Relaxed crystal structures

GeAs4Te4 (P-3m1), relaxed in r2SCAN+rVV10:
{"group": "P-3m1", "cell": {"a": 4.038, "c": 16.362}, "sites": [["Ge", "1a", 0, 0, 0], ["Te", "2d", "1/3", "2/3", 0.1073], ["As", "2d", "1/3", "2/3", 0.777], ["Te", "2c", 0, 0, 0.3193], ["As", "2d", "1/3", "2/3", 0.463]]}

Ge2As4Te3 (P-3m1), relaxed in r2SCAN+rVV10:
{"group": "P-3m1", "cell": {"a": 3.913, "c": 17.768}, "sites": [["Te", "1a", 0, 0, 0], ["As", "2d", "1/3", "2/3", 0.1071], ["Te", "2d", "1/3", "2/3", 0.8008], ["As", "2d", "1/3", "2/3", 0.3712], ["Ge", "2c", 0, 0, 0.4313]]}

Ge2Te (P-3m1), relaxed in r2SCAN+rVV10:
{"group": "P-3m1", "cell": {"a": 4.129, "c": 16.029}, "sites": [["Te", "1a", 0, 0, 0], ["Ge", "2d", "1/3", "2/3", 0.1106], ["Te", "2d", "1/3", "2/3", 0.7873], ["Ge", "2d", "1/3", "2/3", 0.6239], ["Ge", "2c", 0, 0, 0.4233]]}

GeAs4Te4 (P-3m1), relaxed in r2SCAN+rVV10:
{"group": "P-3m1", "cell": {"a": 3.987, "c": 17.251}, "sites": [["Ge", "1a", 0, 0, 0], ["Te", "2d", "1/3", "2/3", 0.103], ["As", "2d", "1/3", "2/3", 0.7868], ["Te", "2c", 0, 0, 0.3058], ["As", "2d", "1/3", "2/3", 0.536]]}

As2Te (P-3m1), relaxed in r2SCAN+rVV10:
{"group": "P-3m1", "cell": {"a": 3.876, "c": 17.835}, "sites": [["Te", "1a", 0, 0, 0], ["As", "2d", "1/3", "2/3", 0.1077], ["Te", "2d", "1/3", "2/3", 0.7999], ["As", "2c", 0, 0, 0.3685], ["As", "2d", "1/3", "2/3", 0.5609]]}

As2Te (P-3m1), relaxed in r2SCAN+rVV10:
{"group": "P-3m1", "cell": {"a": 3.835, "c": 19.228}, "sites": [["Te", "1a", 0, 0, 0], ["As", "2d", "1/3", "2/3", 0.1008], ["Te", "2d", "1/3", "2/3", 0.8122], ["As", "2d", "1/3", "2/3", 0.3375], ["As", "2c", 0, 0, 0.4049]]}

Ge2As2Te5 (P-3m1), relaxed in r2SCAN+rVV10:
{"group": "P-3m1", "cell": {"a": 4.089, "c": 17.223}, "sites": [["Ge", "2c", 0, 0, 0.3227], ["As", "2d", "1/3", "2/3", 0.1057], ["Te", "1a", 0, 0, 0], ["Te", "2d", "1/3", "2/3", 0.4074], ["Te", "2d", "1/3", "2/3", 0.8024]]}
